Relaxed structures: P21/c Pb2O3(100) on Fd-3m Ge(110)

1 cell of Pb2O3(100) on 2 of Ge(110), with [010] along [001]; the film is strained by +2.3% and +0.0% in the plane and −0.9% along its normal. The learned potential PET-MAD placed the film on the substrate, for up to three pairs of terminations. DFT then relaxed up to 6 Å on each side of the interface, with the rest of the substrate held and the rest of the film rigid, and the same atoms of each slab alone.

The interface (44 Ge, 4 H, 48 O and 32 Pb atoms), relaxed in r2SCAN+rVV10:
128
Lattice="0 5.658 0 -8.0016 0 0 0 0 64" pbc="T T F"
H -7.991 1.942 7.391
H -3.99 1.942 7.391
H -6 5.136 7.388
H -1.999 5.136 7.388
Ge -7.998 2.852 8.633
Ge -3.997 2.852 8.633
Ge -5.997 4.229 8.633
Ge -1.997 4.229 8.633
Ge -5.998 0.001 10.605
Ge -1.997 0.001 10.605
Ge -7.998 1.418 10.604
Ge -3.997 1.418 10.604
Ge -8 2.829 12.607
Ge -3.999 2.829 12.607
Ge -5.999 4.246 12.607
Ge -1.998 4.246 12.607
Ge -6.001 0 14.608
Ge -2 0 14.608
Ge -4.001 1.415 14.608
Ge 0 1.415 14.608
Ge -4.001 2.829 16.608
Ge 0 2.829 16.608
Ge -6.001 4.244 16.608
Ge -2 4.244 16.608
Ge -6.001 0 18.608
Ge -2 0 18.608
Ge -4.001 1.415 18.608
Ge 0 1.415 18.608
Ge -4.001 2.829 20.609
Ge 0 2.829 20.609
Ge -6.001 4.244 20.609
Ge -2 4.244 20.609
Ge -6.001 0 22.609
Ge -2 0 22.609
Ge -4.001 1.415 22.609
Ge 0 1.415 22.609
Ge -4.011 2.862 24.601
Ge -6.047 4.239 24.588
Ge -1.97 4.226 24.598
Ge -0.007 2.767 24.691
Ge -3.997 1.362 26.54
Ge -6.037 0.009 26.559
Ge -2.003 5.628 26.593
Ge -0.045 1.463 26.838
Ge -3.907 2.729 28.533
Ge -5.855 4.157 28.485
Ge -2.176 4.424 28.709
Ge -0.097 3.154 28.874
O -5.46 5.338 29.741
Pb -3.53 0.685 30.589
O -0.142 2.572 30.569
Pb -7.398 0.287 30.916
O -5.469 1.097 31.91
O -2.043 5.019 31.938
Pb -4.8 3.442 32.457
O -2.717 2.068 32.55
Pb -0.873 3.282 32.621
O -7.026 4.457 32.758
O -0.137 1.388 33.422
Pb -2.189 0.4 33.882
Pb -6.048 0.563 33.937
O -4.163 5.138 34.034
O -5.4 2.517 34.489
O -1.387 4.132 34.583
O -2.484 1.195 35.829
O -6.523 5.489 35.826
Pb -7.137 3.289 35.972
Pb -3.131 3.385 35.981
Pb -4.864 0.468 37.467
Pb -0.859 0.567 37.478
O -5.508 2.659 37.618
O -1.471 4.021 37.621
O -2.67 1.44 38.833
O -6.623 5.245 38.837
Pb -1.804 3.318 39.587
Pb -5.801 3.363 39.589
O -7.802 2.319 39.725
O -3.802 4.358 39.734
O -5.168 1.534 40.621
O -1.164 5.156 40.614
Pb -7.166 0.491 40.757
Pb -3.163 0.539 40.761
O -2.298 2.417 41.517
O -6.343 4.266 41.511
O -7.458 1.195 42.728
O -3.496 5.489 42.725
Pb -4.111 3.289 42.871
Pb -0.104 3.385 42.88
Pb -1.837 0.468 44.366
Pb -5.834 0.567 44.377
O -2.481 2.659 44.517
O -6.446 4.021 44.52
O -7.644 1.44 45.732
O -3.596 5.245 45.737
Pb -6.779 3.318 46.486
Pb -2.774 3.363 46.488
O -4.775 2.319 46.624
O -0.775 4.358 46.633
O -2.141 1.534 47.52
O -6.139 5.156 47.513
Pb -4.139 0.491 47.656
Pb -0.136 0.539 47.66
O -7.272 2.417 48.416
O -3.316 4.266 48.41
O -4.431 1.195 49.627
O -0.469 5.489 49.624
Pb -1.084 3.289 49.77
Pb -5.078 3.385 49.779
Pb -6.811 0.468 51.265
Pb -2.807 0.567 51.276
O -7.456 2.659 51.416
O -3.419 4.021 51.419
O -4.578 1.379 52.722
O -0.562 5.326 52.729
Pb -3.804 3.32 53.367
Pb -7.807 3.377 53.367
O -5.781 4.372 53.443
O -1.783 2.324 53.47
O -7.063 1.654 54.512
O -3.065 5.05 54.502
Pb -5.071 0.503 54.651
Pb -1.068 0.534 54.661
O -4.323 2.507 55.368
O -0.32 4.19 55.366
O -5.521 5.296 56.434
O -1.529 1.386 56.45
Pb -6.413 3.315 56.542
Pb -2.412 3.367 56.542

The strained slab of P21/c Pb2O3(100) alone (48 O and 32 Pb atoms), relaxed in r2SCAN+rVV10:
80
Lattice="0 5.658 0 -8.0016 0 0 0 0 40.32" pbc="T T F"
Pb -7.553 0.462 7.282
Pb -3.551 0.575 7.281
O -0.422 2.454 7.358
O -4.418 4.24 7.37
O -5.642 1.362 8.434
O -1.64 5.327 8.43
Pb -0.89 3.323 9.129
Pb -4.889 3.366 9.138
O -2.896 2.199 9.267
O -6.896 4.481 9.275
O -0.176 1.524 10.307
O -4.178 5.164 10.329
Pb -2.147 0.478 10.424
Pb -6.15 0.553 10.425
O -5.387 2.505 11.067
O -1.402 4.178 11.059
O -2.501 1.203 12.366
O -6.541 5.498 12.363
Pb -7.155 3.297 12.509
Pb -3.148 3.393 12.519
Pb -4.881 0.477 14.005
Pb -0.877 0.576 14.015
O -5.526 2.668 14.156
O -1.489 4.029 14.158
O -2.688 1.449 15.37
O -6.641 5.254 15.375
Pb -1.822 3.327 16.124
Pb -5.819 3.371 16.127
O -7.82 2.328 16.262
O -3.82 4.366 16.272
O -5.185 1.542 17.159
O -1.182 5.165 17.151
Pb -7.184 0.499 17.294
Pb -3.181 0.547 17.299
O -6.361 4.274 18.049
O -2.315 2.426 18.054
O -7.476 1.203 19.265
O -3.514 5.498 19.262
Pb -4.128 3.297 19.409
Pb -0.121 3.393 19.418
Pb -1.855 0.477 20.904
Pb -5.851 0.576 20.915
O -2.499 2.668 21.055
O -6.463 4.029 21.057
O -7.662 1.449 22.269
O -3.614 5.254 22.274
Pb -6.796 3.327 23.023
Pb -2.792 3.371 23.026
O -4.793 2.328 23.161
O -0.793 4.366 23.171
O -2.158 1.542 24.058
O -6.157 5.165 24.05
Pb -4.157 0.499 24.193
Pb -0.154 0.547 24.198
O -3.334 4.274 24.947
O -7.29 2.426 24.953
O -4.449 1.203 26.164
O -0.487 5.498 26.161
Pb -1.101 3.297 26.307
Pb -5.096 3.393 26.317
Pb -6.829 0.477 27.803
Pb -2.825 0.576 27.814
O -7.474 2.668 27.954
O -3.436 4.029 27.956
O -4.596 1.388 29.259
O -0.58 5.335 29.266
Pb -3.822 3.329 29.905
Pb -7.824 3.386 29.904
O -1.801 2.332 30.008
O -5.799 4.381 29.98
O -7.08 1.662 31.05
O -3.083 5.059 31.039
Pb -5.089 0.512 31.188
Pb -1.086 0.542 31.198
O -4.341 2.515 31.905
O -0.338 4.198 31.903
O -1.547 1.394 32.988
O -5.539 5.304 32.972
Pb -6.431 3.324 33.08
Pb -2.43 3.376 33.079
